Relaxed structures from a DFT study of the Al adatom on Al-terminated I4/mmm Al4Ca(112)

They can include metastable forms and reference structures, such as a clean host or a free molecule. Learned potentials proposed many of the starting structures, and made any amorphous part.

The clean face (16 Al and 4 Ca atoms), relaxed in r2SCAN with the first 9 atoms held:
20
Lattice="6.1279 0 0 0 6.3798 0 0 0 24" pbc="T T F"
Al 0 3.298 6.5
Al 1.532 1.225 7.111
Al 4.596 1.225 7.111
Ca 3.064 4.415 7.111
Al 0 5.531 7.723
Al 3.064 1.827 9.188
Ca 0 2.943 9.799
Al 1.532 6.133 9.799
Al 4.596 6.133 9.799
Al 3.064 4.083 10.42
Al 0 0.407 11.9
Ca 3.064 1.544 12.465
Al 1.62 4.793 12.568
Al 4.508 4.793 12.568
Al 0 2.729 13.004
Al 3.064 5.452 14.851
Ca 0 0.247 15.109
Al 1.364 3.427 15.182
Al 4.764 3.427 15.182
Al 3.064 1.526 15.732

A slab (64 Al and 16 Ca atoms), relaxed in r2SCAN with the first 36 atoms held:
80
Lattice="12.2559 6.3798 0 0 12.7596 0 0 0 24" pbc="T T F"
Al 0 3.298 6.5
Al 6.128 3.298 6.5
Al 0 9.678 6.5
Al 6.128 9.678 6.5
Al 1.532 1.225 7.111
Ca 3.064 4.415 7.111
Al 1.532 7.604 7.111
Al 4.596 7.604 7.111
Al 7.66 7.604 7.111
Al 10.724 7.604 7.111
Ca 3.064 10.794 7.111
Ca 9.192 10.794 7.111
Al 4.596 13.984 7.111
Al 7.66 13.984 7.111
Al 10.724 13.984 7.111
Ca 9.192 17.174 7.111
Al 0 5.531 7.723
Al 6.128 5.531 7.723
Al 0 11.911 7.723
Al 6.128 11.911 7.723
Al 3.064 1.827 9.188
Al 3.064 8.206 9.188
Al 9.192 8.206 9.188
Al 9.192 14.586 9.188
Ca 0 2.943 9.799
Al 1.532 6.133 9.799
Al 4.596 6.133 9.799
Al 7.66 6.133 9.799
Al 10.724 6.133 9.799
Ca 0 9.323 9.799
Ca 6.128 9.323 9.799
Al 1.532 12.513 9.799
Al 4.596 12.513 9.799
Al 7.66 12.513 9.799
Al 10.724 12.513 9.799
Ca 6.128 15.703 9.799
Al 3.064 4.084 10.42
Al 3.064 10.464 10.42
Al 9.192 10.464 10.42
Al 9.192 16.843 10.42
Al 0 0.409 11.906
Al 0 6.789 11.906
Al 6.128 6.789 11.906
Al 6.128 13.169 11.906
Ca 3.064 7.926 12.469
Ca 9.192 7.926 12.469
Ca 3.064 14.306 12.469
Ca 9.192 14.306 12.469
Al 1.621 4.798 12.571
Al 4.506 4.798 12.571
Al 7.749 4.798 12.571
Al 1.621 11.177 12.571
Al 4.506 11.177 12.571
Al 7.749 11.177 12.571
Al 10.634 11.177 12.571
Al 10.634 17.557 12.571
Al 0 2.732 13.01
Al 0 9.112 13.01
Al 6.128 9.112 13.01
Al 6.128 15.492 13.01
Al 3.064 5.46 14.854
Al 9.192 5.46 14.854
Al 3.064 11.84 14.854
Al 9.192 11.84 14.854
Ca 0 0.251 15.12
Ca 0 6.631 15.12
Ca 6.128 6.631 15.12
Ca 6.128 13.01 15.12
Al 1.366 3.433 15.189
Al 4.762 3.433 15.189
Al 1.366 9.813 15.189
Al 4.762 9.813 15.189
Al 7.494 9.813 15.189
Al 10.89 9.813 15.189
Al 7.494 16.193 15.189
Al 10.89 16.193 15.189
Al 3.064 7.911 15.739
Al 9.192 7.911 15.739
Al 3.064 14.291 15.739
Al 9.192 14.291 15.739

A slab (65 Al and 16 Ca atoms), relaxed in r2SCAN with the first 36 atoms held:
81
Lattice="12.2559 6.3798 0 0 12.7596 0 0 0 24" pbc="T T F"
Al 0 3.298 6.5
Al 6.128 3.298 6.5
Al 0 9.678 6.5
Al 6.128 9.678 6.5
Al 1.532 1.225 7.111
Ca 3.064 4.415 7.111
Al 1.532 7.604 7.111
Al 4.596 7.604 7.111
Al 7.66 7.604 7.111
Al 10.724 7.604 7.111
Ca 3.064 10.794 7.111
Ca 9.192 10.794 7.111
Al 4.596 13.984 7.111
Al 7.66 13.984 7.111
Al 10.724 13.984 7.111
Ca 9.192 17.174 7.111
Al 0 5.531 7.723
Al 6.128 5.531 7.723
Al 0 11.911 7.723
Al 6.128 11.911 7.723
Al 3.064 1.827 9.188
Al 3.064 8.206 9.188
Al 9.192 8.206 9.188
Al 9.192 14.586 9.188
Ca 0 2.943 9.799
Al 1.532 6.133 9.799
Al 4.596 6.133 9.799
Al 7.66 6.133 9.799
Al 10.724 6.133 9.799
Ca 0 9.323 9.799
Ca 6.128 9.323 9.799
Al 1.532 12.513 9.799
Al 4.596 12.513 9.799
Al 7.66 12.513 9.799
Al 10.724 12.513 9.799
Ca 6.128 15.703 9.799
Al 3.064 4.08 10.409
Al 3.064 10.463 10.429
Al 9.2 10.461 10.428
Al 9.183 16.841 10.428
Al 0.003 0.402 11.895
Al 0.006 6.796 11.913
Al 6.122 6.796 11.913
Al 6.125 13.162 11.895
Al 1.609 4.784 12.545
Al 4.519 4.783 12.545
Ca 3.064 7.93 12.501
Ca 9.184 7.93 12.476
Ca 3.064 14.332 12.493
Ca 9.2 14.31 12.476
Al 7.749 4.812 12.574
Al 1.634 11.194 12.586
Al 4.494 11.194 12.586
Al 7.746 11.176 12.569
Al 10.636 11.192 12.574
Al 10.639 17.556 12.568
Al 0.014 9.122 13.021
Al 6.114 9.122 13.021
Al 12.243 9.103 12.981
Al 6.141 15.483 12.981
Al 9.2 5.468 14.848
Al 9.185 11.848 14.848
Al 3.064 5.466 14.851
Al 3.064 11.862 14.889
Al 1.297 3.448 15.115
Al 4.832 3.448 15.115
Ca 6.146 6.647 15.147
Ca 12.217 6.595 15.092
Ca 6.168 12.975 15.092
Ca 12.239 13.027 15.147
Al 1.379 9.817 15.206
Al 4.75 9.817 15.206
Al 7.496 9.812 15.194
Al 10.855 9.814 15.16
Al 7.53 16.194 15.16
Al 10.889 16.192 15.194
Al 3.064 7.909 15.794
Al 9.186 7.906 15.756
Al 3.064 14.337 15.779
Al 9.199 14.286 15.756
Al 3.065 3.898 17.149

A slab (65 Al and 16 Ca atoms), relaxed in r2SCAN with the first 36 atoms held:
81
Lattice="12.2559 6.3798 0 0 12.7596 0 0 0 24" pbc="T T F"
Al 0 3.298 6.5
Al 6.128 3.298 6.5
Al 0 9.678 6.5
Al 6.128 9.678 6.5
Al 1.532 1.225 7.111
Ca 3.064 4.415 7.111
Al 1.532 7.604 7.111
Al 4.596 7.604 7.111
Al 7.66 7.604 7.111
Al 10.724 7.604 7.111
Ca 3.064 10.794 7.111
Ca 9.192 10.794 7.111
Al 4.596 13.984 7.111
Al 7.66 13.984 7.111
Al 10.724 13.984 7.111
Ca 9.192 17.174 7.111
Al 0 5.531 7.723
Al 6.128 5.531 7.723
Al 0 11.911 7.723
Al 6.128 11.911 7.723
Al 3.064 1.827 9.188
Al 3.064 8.206 9.188
Al 9.192 8.206 9.188
Al 9.192 14.586 9.188
Ca 0 2.943 9.799
Al 1.532 6.133 9.799
Al 4.596 6.133 9.799
Al 7.66 6.133 9.799
Al 10.724 6.133 9.799
Ca 0 9.323 9.799
Ca 6.128 9.323 9.799
Al 1.532 12.513 9.799
Al 4.596 12.513 9.799
Al 7.66 12.513 9.799
Al 10.724 12.513 9.799
Ca 6.128 15.703 9.799
Al 3.064 4.072 10.325
Al 3.064 10.468 10.428
Al 9.202 10.46 10.442
Al 9.181 16.839 10.442
Al 0.009 0.404 11.92
Al 6.153 6.809 11.894
Al 6.119 13.163 11.92
Al 12.231 13.189 11.894
Al 1.543 4.746 12.375
Al 4.586 4.746 12.375
Ca 9.193 7.92 12.479
Ca 3.064 7.98 12.475
Ca 3.064 14.346 12.491
Ca 9.191 14.299 12.479
Al 7.738 4.8 12.589
Al 1.633 11.173 12.6
Al 4.495 11.173 12.6
Al 7.741 11.169 12.592
Al 10.646 11.18 12.589
Al 10.643 17.549 12.592
Al 0.01 9.109 13.029
Al 6.117 9.109 13.029
Al 0.005 2.724 13.051
Al 6.123 15.484 13.051
Al 3.064 5.499 14.384
Al 9.204 5.452 14.876
Al 3.064 11.813 14.896
Al 9.18 11.832 14.876
Ca 12.248 6.596 15.134
Ca 6.136 12.976 15.134
Ca 0.011 6.61 15.152
Ca 6.117 6.61 15.153
Al 1.432 9.717 15.205
Al 4.695 9.717 15.205
Al 7.468 9.799 15.22
Al 10.909 9.832 15.212
Al 7.475 16.212 15.211
Al 10.916 16.178 15.22
Al 1.423 3.494 15.269
Al 4.705 3.494 15.27
Al 9.205 7.918 15.746
Al 9.179 14.297 15.746
Al 3.064 14.286 15.762
Al 3.064 7.697 15.877
Al 3.064 5.084 16.953

A slab (65 Al and 16 Ca atoms), relaxed in r2SCAN with the first 36 atoms held:
81
Lattice="12.2559 6.3798 0 0 12.7596 0 0 0 24" pbc="T T F"
Al 0 3.298 6.5
Al 6.128 3.298 6.5
Al 0 9.678 6.5
Al 6.128 9.678 6.5
Al 1.532 1.225 7.111
Ca 3.064 4.415 7.111
Al 1.532 7.604 7.111
Al 4.596 7.604 7.111
Al 7.66 7.604 7.111
Al 10.724 7.604 7.111
Ca 3.064 10.794 7.111
Ca 9.192 10.794 7.111
Al 4.596 13.984 7.111
Al 7.66 13.984 7.111
Al 10.724 13.984 7.111
Ca 9.192 17.174 7.111
Al 0 5.531 7.723
Al 6.128 5.531 7.723
Al 0 11.911 7.723
Al 6.128 11.911 7.723
Al 3.064 1.827 9.188
Al 3.064 8.206 9.188
Al 9.192 8.206 9.188
Al 9.192 14.586 9.188
Ca 0 2.943 9.799
Al 1.532 6.133 9.799
Al 4.596 6.133 9.799
Al 7.66 6.133 9.799
Al 10.724 6.133 9.799
Ca 0 9.323 9.799
Ca 6.128 9.323 9.799
Al 1.532 12.513 9.799
Al 4.596 12.513 9.799
Al 7.66 12.513 9.799
Al 10.724 12.513 9.799
Ca 6.128 15.703 9.799
Al 3.063 4.076 10.408
Al 3.06 10.464 10.413
Al 9.198 10.461 10.422
Al 9.196 16.845 10.423
Al 6.13 6.804 11.901
Al 12.243 6.762 11.925
Al 6.123 13.162 11.909
Al 12.244 13.183 11.899
Al 1.599 4.794 12.53
Al 4.5 4.825 12.524
Ca 9.195 7.92 12.479
Ca 3.052 7.97 12.478
Ca 3.056 14.295 12.521
Ca 9.194 14.297 12.458
Al 7.733 4.808 12.563
Al 1.639 11.171 12.589
Al 4.489 11.17 12.565
Al 7.771 11.166 12.567
Al 10.655 11.164 12.576
Al 10.59 17.545 12.615
Al 0.011 2.712 13.015
Al 6.13 9.123 13.005
Al 6.156 15.5 13.003
Al 12.246 15.501 13.021
Al 2.979 5.579 14.754
Al 4.54 3.511 14.947
Al 9.122 5.399 14.921
Al 3.085 11.828 14.878
Al 9.214 11.798 14.867
Al 1.486 3.395 15.136
Ca 6.09 6.634 15.119
Ca 12.247 6.605 15.143
Ca 6.178 12.823 15.062
Ca 12.243 13.013 15.132
Al 1.359 9.824 15.201
Al 4.761 9.785 15.187
Al 7.514 9.77 15.188
Al 10.931 9.782 15.208
Al 10.885 16.181 15.214
Al 7.337 16.163 15.32
Al 9.207 7.88 15.749
Al 9.166 14.279 15.688
Al 3.043 7.932 15.804
Al 3.151 14.248 15.949
Al 5.454 15.137 17.142

A slab (65 Al and 16 Ca atoms), relaxed in r2SCAN with the first 36 atoms held:
81
Lattice="12.2559 6.3798 0 0 12.7596 0 0 0 24" pbc="T T F"
Al 0 3.298 6.5
Al 6.128 3.298 6.5
Al 0 9.678 6.5
Al 6.128 9.678 6.5
Al 1.532 1.225 7.111
Ca 3.064 4.415 7.111
Al 1.532 7.604 7.111
Al 4.596 7.604 7.111
Al 7.66 7.604 7.111
Al 10.724 7.604 7.111
Ca 3.064 10.794 7.111
Ca 9.192 10.794 7.111
Al 4.596 13.984 7.111
Al 7.66 13.984 7.111
Al 10.724 13.984 7.111
Ca 9.192 17.174 7.111
Al 0 5.531 7.723
Al 6.128 5.531 7.723
Al 0 11.911 7.723
Al 6.128 11.911 7.723
Al 3.064 1.827 9.188
Al 3.064 8.206 9.188
Al 9.192 8.206 9.188
Al 9.192 14.586 9.188
Ca 0 2.943 9.799
Al 1.532 6.133 9.799
Al 4.596 6.133 9.799
Al 7.66 6.133 9.799
Al 10.724 6.133 9.799
Ca 0 9.323 9.799
Ca 6.128 9.323 9.799
Al 1.532 12.513 9.799
Al 4.596 12.513 9.799
Al 7.66 12.513 9.799
Al 10.724 12.513 9.799
Ca 6.128 15.703 9.799
Al 3.059 4.086 10.423
Al 3.058 10.461 10.422
Al 9.196 10.464 10.413
Al 9.193 16.835 10.408
Al 0.011 0.424 11.9
Al 0.013 6.762 11.925
Al 6.127 6.804 11.9
Al 6.133 13.162 11.909
Al 7.756 4.824 12.523
Ca 3.062 7.92 12.479
Ca 9.204 7.969 12.477
Ca 3.062 14.297 12.458
Ca 9.2 14.296 12.521
Al 10.657 17.554 12.53
Al 1.666 4.785 12.615
Al 4.523 4.809 12.562
Al 1.602 11.164 12.576
Al 4.485 11.166 12.567
Al 7.767 11.17 12.566
Al 10.617 11.171 12.59
Al 0.009 2.741 13.021
Al 6.126 9.123 13.005
Al 6.099 15.5 13.001
Al 12.245 15.472 13.015
Al 9.276 5.577 14.755
Al 3.134 5.399 14.92
Al 3.043 11.8 14.868
Al 9.172 11.829 14.88
Al 7.716 16.268 14.945
Ca 0.012 0.252 15.131
Ca 0.01 6.606 15.144
Ca 6.166 6.633 15.118
Ca 6.079 12.827 15.062
Al 10.77 16.154 15.136
Al 1.371 3.421 15.214
Al 1.326 9.783 15.208
Al 4.742 9.772 15.187
Al 7.494 9.786 15.186
Al 10.898 9.823 15.202
Al 4.92 3.405 15.319
Al 3.049 7.88 15.749
Al 3.092 14.28 15.69
Al 9.212 7.932 15.803
Al 9.104 14.249 15.951
Al 6.8 15.145 17.146
